Relaxed crystal structures

Ac2NiPdO6 (R-3), relaxed in r2SCAN+U:
{"group": "R-3", "cell": {"a": 5.706, "c": 13.595}, "sites": [["Ac", "6c", 0, 0, 0.25], ["Ni", "3a", 0, 0, 0], ["Pd", "3b", 0, 0, 0.5], ["O", "18f", 0.5536, 0.9973, 0.2499]]}

Ac4NiPdO8 (Cmmm), relaxed in r2SCAN+U:
{"group": "Cmmm", "cell": {"a": 13.72, "b": 5.551, "c": 5.56}, "sites": [["Ni", "2a", 0, 0, 0], ["Pd", "2c", 0.5, 0, 0.5], ["Ac", "4g", 0.3615, 0, 0], ["Ac", "4h", 0.1361, 0, 0.5], ["O", "8n", 0, 0.2526, 0.2414], ["O", "4g", 0.1713, 0, 0], ["O", "4h", 0.3069, 0, 0.5]]}

Sr2CuNiO4 (I4/mmm), relaxed in r2SCAN+U:
{"group": "I4/mmm", "cell": {"a": 5.46, "c": 6.952}, "sites": [["Sr", "4d", 0, 0.5, 0.25], ["Cu", "2a", 0, 0, 0], ["Ni", "2b", 0, 0, 0.5], ["O", "8h", 0.2526, 0.2526, 0]]}

Ac2NiPdO6 (P21/c), relaxed in r2SCAN+U:
{"group": "P2_1/n", "cell": {"a": 5.708, "b": 5.626, "c": 7.982, "beta": 89.95}, "sites": [["Ac", "4e", 0.9966, 0.0186, 0.25], ["Ni", "2b", 0.5, 0, 0], ["Pd", "2c", 0, 0.5, 0], ["O", "4e", 0.062, 0.4962, 0.2485], ["O", "4e", 0.7314, 0.2723, 0.0341], ["O", "4e", 0.7273, 0.2699, 0.4663]]}

Ac2NiPdO6 (Fm-3m), relaxed in r2SCAN+U:
{"group": "Fm-3m", "cell": {"a": 7.962}, "sites": [["Ac", "8c", 0.25, 0.25, 0.25], ["Ni", "4a", 0, 0, 0], ["Pd", "4b", 0.5, 0.5, 0.5], ["O", "24e", 0.2506, 0, 0]]}

Ac2NiPdO6 (C2/m), relaxed in r2SCAN+U:
{"group": "C2/m", "cell": {"a": 9.79, "b": 5.61, "c": 5.732, "beta": 125.69}, "sites": [["Ni", "2a", 0, 0, 0], ["Pd", "2d", 0, 0.5, 0.5], ["Ac", "4i", 0.2498, 0, 0.7464], ["O", "4i", 0.2513, 0, 0.1865], ["O", "8j", 0.0361, 0.251, 0.2882]]}
